Relaxed surfaces of BiOS (Cmce)

Miller indices refer to the conventional cell with roughly a = 13.2 Å, b = 5.8 Å, c = 5.7 Å. A slab's termination, or an adsorbate's site, needn't be the most stable one. Unless it was free, the lattice is the bulk crystal's, which may come from another functional.

A (110) slab (8 Bi, 8 O and 8 S atoms), relaxed in r2SCAN+rVV10:
24
Lattice="5.8156 0 0 0 7.1431 0 0 0 24.1379" pbc="T T F"
S 0.848 5.961 7.106
Bi 2.861 0.695 7.548
O 1.477 2.241 8.189
O 4.158 2.282 8.465
S 5.221 6.267 8.557
Bi 2.839 3.942 8.991
Bi 5.801 1.771 9.77
S 2.308 6.827 9.991
O 1.509 3.53 10.718
O 4.26 3.74 10.825
S 3.709 0.303 11.354
Bi 5.717 5.208 11.6
Bi 2.809 3.127 12.537
S 0.802 0.889 12.784
O 1.352 4.595 13.313
O 4.417 4.805 13.42
S 5.216 1.508 14.147
Bi 2.893 6.564 14.368
Bi 5.747 4.393 15.147
S 2.313 2.068 15.581
O 1.25 6.053 15.673
O 4.385 6.094 15.949
Bi 5.768 0.498 16.59
S 3.756 2.375 17.032

A (310) slab (12 Bi, 12 O and 12 S atoms), relaxed in r2SCAN+rVV10:
36
Lattice="5.8156 0 0 0 10.9152 0 0 0 24.0531" pbc="T T F"
S 2.127 0.773 7.263
Bi 2.855 8.873 7.716
O 1.406 6.937 7.817
S 3.588 1.979 8.095
Bi 2.858 5.355 8.108
O 4.127 7.068 8.103
S 0.737 3.283 8.956
O 4.309 9.561 9.228
Bi 5.767 0.551 9.271
O 1.583 9.185 9.405
Bi 0.031 7.409 9.478
S 5.156 4.474 9.904
S 2.224 5.664 10.705
O 1.612 0.728 10.938
Bi 2.879 2.56 10.926
Bi 2.927 9.876 11.103
O 4.444 0.898 11.193
S 3.714 6.763 11.588
S 0.806 8.047 12.465
O 1.536 2.996 12.86
Bi 0.019 4.934 12.951
Bi 5.787 1.335 13.127
O 4.52 3.167 13.115
S 5.132 9.146 13.348
S 2.249 10.336 14.149
O 4.491 5.625 14.648
Bi 2.939 7.401 14.575
Bi 2.859 3.344 14.783
O 1.401 5.249 14.825
S 3.644 0.611 15.097
Bi 5.766 9.454 15.945
S 0.68 1.915 15.958
O 1.219 7.742 15.95
O 4.313 7.873 16.236
Bi 5.763 5.937 16.337
S 5.035 3.121 16.79

A (401) slab (16 Bi, 16 O and 16 S atoms), relaxed in r2SCAN+rVV10:
48
Lattice="5.836 0 0 2.918 13.3339 0 0 0 25.1102" pbc="T T F"
Bi 2.912 2.699 7.481
S 6.14 12.685 7.575
O 4.251 4.467 7.744
O 1.576 4.439 7.813
S 3.581 10.717 8.014
Bi 2.894 6.175 8.091
Bi 5.524 0.005 8.52
S 2.191 9.389 8.693
O 4.411 2.072 8.944
S 5.084 8.02 9.029
O 1.543 2.122 9.082
Bi 5.828 3.9 9.288
Bi 5.75 11.143 9.778
S 6.518 6.868 9.895
O 7.529 12.791 10.369
S 3.576 5.721 10.648
O 4.542 12.854 10.59
Bi 2.795 1.375 10.759
S 2.221 4.425 11.462
Bi 2.872 8.674 11.561
O 4.26 10.394 11.837
O 7.327 10.42 11.901
Bi 2.953 12.176 12.104
S 5.036 3.124 12.269
S 0.8 1.949 12.841
Bi 5.801 6.231 13.006
O 7.263 7.986 13.21
O 4.494 8.013 13.273
Bi 5.882 9.733 13.55
S 3.615 0.648 13.648
Bi 3.041 3.698 14.351
O 4.212 5.553 14.52
S 5.178 12.685 14.462
O 7.061 5.616 14.741
S 8.072 11.539 15.215
Bi 3.004 7.264 15.332
Bi 5.844 1.172 15.823
O 4.293 2.951 16.028
S 3.67 10.387 16.081
O 1.425 3.001 16.166
S 6.563 9.018 16.417
Bi 6.148 5.068 16.59
Bi 5.86 12.232 17.019
S 5.173 7.69 17.096
O 4.26 0.634 17.298
O 1.585 0.606 17.366
S 2.614 5.722 17.536
Bi 2.924 2.373 17.629

A (111) slab (12 Bi, 12 O and 12 S atoms), relaxed in r2SCAN+rVV10:
36
Lattice="7.1431 0 0 2.384 7.8864 0 0 0 24.9997" pbc="T T F"
Bi 4.171 3.182 7.504
S 2.774 5.634 7.525
Bi 5.353 7.02 7.509
O 5.819 4.728 7.827
O 4.314 0.872 7.906
S 0.98 0.795 8.308
S 1.633 2.727 8.608
S 2.088 5.809 9.467
O 4.73 2.999 9.572
O 5.918 6.774 9.612
Bi 5.16 0.607 9.879
Bi 6.464 4.541 9.857
Bi 2.997 3.331 11.2
Bi 4.159 7.252 11.254
O 3.62 1.155 11.424
S 7.505 2.015 11.539
O 4.714 5.015 11.593
S 8.646 7.066 12.423
S 8.024 5.109 12.577
O 4.813 7.16 13.406
S 6.781 2.273 13.461
O 3.523 3.134 13.576
Bi 5.368 4.923 13.745
Bi 4.146 0.958 13.8
Bi 1.983 3.682 15.12
Bi 3.063 7.634 15.143
O 2.413 1.29 15.427
O 3.609 5.401 15.387
S 7.439 6.366 15.533
S 5.51 1.561 16.392
S 6.163 3.493 16.691
O 2.829 3.417 17.093
O 3.709 7.447 17.173
Bi 2.973 1.106 17.496
Bi 4.175 5.155 17.49
S 6.753 6.541 17.475

A (311) slab (16 Bi, 16 O and 16 S atoms), relaxed in r2SCAN+rVV10:
48
Lattice="8.2389 0 0 2.0381 8.9828 0 0 0 24.988" pbc="T T F"
S 4.154 1.889 7.151
O 2.033 6.009 7.541
O 6.159 6.087 7.728
Bi 6.091 3.842 7.975
Bi 2.093 3.859 8.02
S 7.19 1.037 8.074
S 1.008 0.918 8.192
Bi 4.013 6.886 8.243
Bi 8.141 6.84 8.262
S 4.085 0.56 8.738
O 4.054 4.699 8.777
O 8.261 4.67 8.855
O 6.066 3.388 10.111
O 2.105 3.36 10.231
S 2.146 7.731 10.306
Bi 6.128 1.113 10.7
Bi 1.914 1.041 10.837
S 5.167 7.149 10.836
S 7.225 7.135 10.888
Bi 8.259 4.138 11.05
Bi 4.124 4.104 11.156
O 8.182 1.983 11.437
O 4.297 2.024 11.8
S 2.014 6.38 11.86
S 6.167 4.955 13.128
O 1.846 0.328 13.188
O 6.2 0.368 13.551
Bi 4.057 7.231 13.832
Bi 8.161 7.196 13.938
S 0.956 4.2 14.1
Bi 4.229 1.311 14.151
S 3.014 4.185 14.152
Bi 8.254 1.239 14.288
S 6.035 3.604 14.682
O 6.076 7.975 14.757
O 2.115 7.946 14.877
O 8.159 6.665 16.133
S 2.058 1.792 16.25
O 4.127 6.636 16.211
Bi 4.168 4.449 16.745
Bi 8.279 4.495 16.726
S 5.135 1.434 16.796
S 7.192 1.315 16.914
Bi 2.09 7.492 17.013
Bi 6.088 7.475 16.968
O 2.022 5.247 17.26
O 6.148 5.326 17.447
S 1.989 0.463 17.837

A (100) slab (16 Bi, 16 O and 16 S atoms), relaxed in r2SCAN+rVV10:
48
Lattice="5.836 0 0 0 11.6311 0 0 0 27.4998" pbc="T T F"
S 4.02 7.295 7.171
S 0.892 5.036 7.414
S 2.478 3.631 7.464
S 2.839 8.821 7.953
Bi 2.996 5.727 9.132
Bi 0.226 8.495 9.181
Bi 0.159 3.129 9.276
Bi 2.907 11.591 9.403
O 1.226 10.32 10.164
O 4.533 1.538 10.417
O 4.551 4.424 10.38
O 1.42 7.149 10.387
O 1.751 1.325 10.615
O 1.446 4.158 10.627
O 4.594 7.435 10.597
O 4.129 10.444 10.675
Bi 0.011 0.037 11.622
Bi 3.064 2.808 11.653
Bi 0.06 5.822 11.665
Bi 3.117 8.674 11.659
S 5.087 9.424 13.565
S 2.246 10.895 13.609
S 3.692 0.733 13.697
S 0.767 2.195 13.713
S 3.652 6.56 13.694
S 0.725 7.995 13.712
S 5.169 3.676 13.8
S 2.16 5.149 13.838
Bi 0.138 0.129 15.744
Bi 2.975 8.741 15.747
Bi 2.923 2.896 15.784
Bi 0.197 5.892 15.752
O 1.209 4.119 16.731
O 4.665 1.61 16.788
O 1.674 7.132 16.812
O 4.362 10.403 16.781
O 1.616 1.396 16.984
O 4.335 7.417 17.025
O 1.636 10.134 17.029
O 4.138 4.241 17.247
Bi 5.821 2.972 18.002
Bi 3.074 11.434 18.128
Bi 3.144 6.068 18.231
Bi 0.075 8.84 18.276
S 5.752 5.739 19.452
S 5.395 10.932 19.946
S 3.806 9.53 19.997
S 1.093 7.266 20.237

A (311) slab (16 Bi, 16 O and 16 S atoms), relaxed in r2SCAN+rVV10:
48
Lattice="8.2389 0 0 2.0381 8.9828 0 0 0 26.5679" pbc="T T F"
S 3.202 8.126 6.435
Bi 6.417 0.527 7.537
Bi 1.986 1.359 7.551
S 1.831 7.342 7.761
O 4.208 0.881 8.085
O 8.089 1.678 8.225
O 1.965 0.668 9.543
S 6.157 5.162 9.635
O 6.244 0.395 9.691
Bi 4.163 1.186 10.253
S 3.07 4.398 10.274
Bi 4.012 7.049 10.329
S 1.009 4.343 10.371
Bi 8.141 6.934 10.359
Bi 8.212 1.286 10.468
O 6.083 8.099 10.988
S 6.167 3.657 11.052
O 2.152 8.024 11.17
O 4.223 6.549 12.486
O 8.122 6.632 12.47
S 2.085 2.16 12.567
Bi 4.161 4.25 13.106
S 5.147 1.457 13.196
Bi 8.3 4.272 13.201
S 7.197 1.376 13.372
Bi 6.082 7.544 13.367
Bi 1.982 7.566 13.462
S 2.02 0.673 14.001
O 6.26 5.184 14.098
O 1.92 5.267 14.081
O 3.991 3.792 15.398
S 8.215 8.16 15.516
O 8.299 3.717 15.58
Bi 4.132 1.548 16.1
Bi 2.131 4.767 16.239
Bi 6.241 4.882 16.209
S 5.134 7.473 16.197
Bi 8.181 1.648 16.315
S 3.073 7.418 16.294
O 6.1 2.439 16.877
S 8.225 6.655 16.933
O 2.14 2.165 17.025
O 4.255 1.156 18.343
O 8.136 1.952 18.482
S 4.312 4.474 18.807
Bi 2.119 1.475 19.017
Bi 5.927 2.306 19.031
S 2.941 3.69 20.132

A (110) slab (12 Bi, 12 O and 12 S atoms), relaxed in r2SCAN+rVV10 with the first 16 atoms held:
36
Lattice="5.8156 0 0 0 7.1431 0 0 0 29.4648" pbc="T T F"
S 3.649 0.3 11.408
Bi 0 5.258 11.581
Bi 2.908 3.077 12.557
S 0.741 0.892 12.73
O 1.454 4.738 13.344
O 4.362 4.789 13.457
S 5.075 1.492 14.072
Bi 2.908 6.45 14.245
Bi 0 4.269 15.22
S 2.167 2.084 15.393
O 1.454 5.93 16.008
O 4.362 5.981 16.12
S 3.649 2.684 16.735
Bi 0 0.499 16.908
Bi 2.908 5.461 17.884
S 0.741 3.276 18.057
S 0.852 5.923 7.196
Bi 2.863 0.708 7.593
O 1.492 2.263 8.236
O 4.169 2.285 8.479
S 5.188 6.228 8.611
Bi 2.852 3.962 8.994
Bi 5.804 1.851 9.838
S 2.291 6.821 10.005
O 1.477 3.598 10.714
O 4.33 3.703 10.847
O 1.422 7.016 18.618
O 4.385 7.121 18.751
S 5.199 3.898 19.459
Bi 2.896 1.725 19.627
Bi 5.76 6.757 20.471
S 2.28 4.491 20.854
O 1.261 1.291 20.986
O 4.4 1.313 21.228
Bi 5.771 2.868 21.872
S 3.76 4.796 22.269

A (101) slab (24 Bi, 24 O and 24 S atoms), relaxed in r2SCAN+rVV10 with the first 24 atoms held:
72
Lattice="5.836 0 0 0 14.2779 0 0 0 29.421" pbc="T T F"
Bi 0 2.884 12.541
Bi 0 10.023 12.541
S 2.183 5.072 12.706
S 3.653 12.211 12.706
O 1.521 1.201 13.383
O 4.439 1.201 13.383
O 1.397 8.34 13.383
O 4.315 8.34 13.383
S 3.653 4.468 14.059
S 2.183 11.607 14.059
Bi 0 6.657 14.224
Bi 0 13.796 14.224
Bi 2.918 1.699 15.197
Bi 2.918 8.838 15.197
S 0.735 3.888 15.362
S 5.101 11.026 15.362
O 1.397 0.016 16.038
O 4.315 0.016 16.038
O 1.521 7.155 16.038
O 4.439 7.155 16.038
S 5.101 3.284 16.715
S 0.735 10.423 16.715
Bi 2.918 5.472 16.88
Bi 2.918 12.611 16.88
S 3.748 0.105 7.204
S 2.088 7.244 7.204
Bi 0.104 5.285 7.583
Bi 5.732 12.424 7.583
O 1.43 3.687 8.246
O 4.406 10.826 8.246
O 4.596 3.763 8.467
O 1.24 10.902 8.467
S 3.586 6.92 8.593
S 2.25 14.059 8.593
Bi 0.036 2.033 8.971
Bi 5.8 9.172 8.971
Bi 2.992 4.151 9.837
Bi 2.844 11.29 9.837
S 0.62 6.345 9.989
S 5.216 13.484 9.989
O 1.316 2.277 10.782
O 4.279 2.383 10.778
O 4.52 9.416 10.782
O 1.557 9.522 10.778
S 5.108 5.655 11.373
S 0.728 12.794 11.373
Bi 2.882 0.762 11.579
Bi 2.954 7.901 11.579
Bi 0.036 0.455 17.842
Bi 5.8 7.594 17.842
S 2.19 2.701 18.048
S 3.646 9.84 18.048
O 1.361 5.973 18.643
O 4.233 6.079 18.639
O 4.475 13.112 18.643
O 1.602 13.218 18.639
S 3.538 2.011 19.432
S 2.298 9.15 19.432
Bi 0.074 4.205 19.584
Bi 5.762 11.344 19.584
Bi 2.954 6.323 20.45
Bi 2.882 13.462 20.45
S 0.668 1.436 20.828
S 5.168 8.575 20.828
O 1.678 4.593 20.954
O 4.158 11.732 20.954
O 4.348 4.669 21.175
O 1.488 11.808 21.175
Bi 3.022 3.071 21.838
Bi 2.814 10.209 21.838
S 5.006 1.112 22.217
S 0.83 8.251 22.217

A (401) slab (24 Bi, 24 O and 24 S atoms), relaxed in r2SCAN+rVV10 with the first 24 atoms held:
72
Lattice="5.836 0 0 2.918 13.3339 0 0 0 30.7975" pbc="T T F"
S 0.735 1.89 12.917
Bi 5.836 6.083 12.935
O 4.439 7.935 13.266
O 7.357 7.935 13.266
S 3.653 0.646 13.615
Bi 5.836 9.787 13.597
S 5.101 12.688 14.339
Bi 2.918 3.547 14.357
O 1.397 5.399 14.688
O 4.315 5.399 14.688
Bi 2.918 7.251 15.019
S 8.019 11.444 15.036
Bi 5.836 1.01 15.779
S 3.653 10.151 15.761
O 1.521 2.862 16.11
O 4.439 2.862 16.11
Bi 5.836 4.714 16.441
S 6.571 8.907 16.458
S 5.101 7.615 17.183
Bi 5.836 11.807 17.201
O 1.397 0.326 17.531
O 4.315 0.326 17.531
Bi 2.918 2.178 17.862
S 2.183 6.371 17.88
Bi 2.894 2.729 7.486
S 6.131 12.659 7.543
O 1.571 4.454 7.847
O 4.243 4.492 7.776
S 3.56 10.74 7.986
Bi 2.898 6.187 8.167
Bi 8.446 13.308 8.485
S 2.162 9.407 8.677
O 4.365 2.078 8.958
O 1.53 2.108 9.075
S 5.041 7.979 9.12
Bi 5.821 3.871 9.306
Bi 5.755 11.121 9.725
S 6.495 6.847 10.003
O 7.482 12.814 10.332
O 4.528 12.833 10.566
Bi 2.838 1.3 10.713
S 3.549 5.674 10.747
S 2.178 4.369 11.52
Bi 2.856 8.693 11.528
O 4.24 10.371 11.939
O 7.27 10.395 11.901
Bi 2.944 12.174 12.122
S 5.083 3.146 12.255
S 3.671 5.115 18.543
Bi 2.892 9.421 18.675
O 4.402 11.2 18.897
O 7.432 11.224 18.859
S 6.576 3.892 19.277
Bi 2.98 12.902 19.27
S 5.205 2.587 20.05
Bi 5.916 6.961 20.084
O 7.144 8.762 20.231
O 4.19 8.781 20.466
S 2.259 1.414 20.795
Bi 5.917 10.473 21.072
Bi 2.933 4.39 21.491
S 3.713 0.282 21.677
O 1.388 6.153 21.722
O 4.389 6.183 21.839
S 3.674 12.187 22.12
Bi 3.225 8.287 22.313
Bi 5.856 2.074 22.63
S 8.112 10.855 22.812
O 1.347 3.807 22.95
O 4.511 3.769 23.021
Bi 5.86 5.532 23.311
S 5.541 8.936 23.255
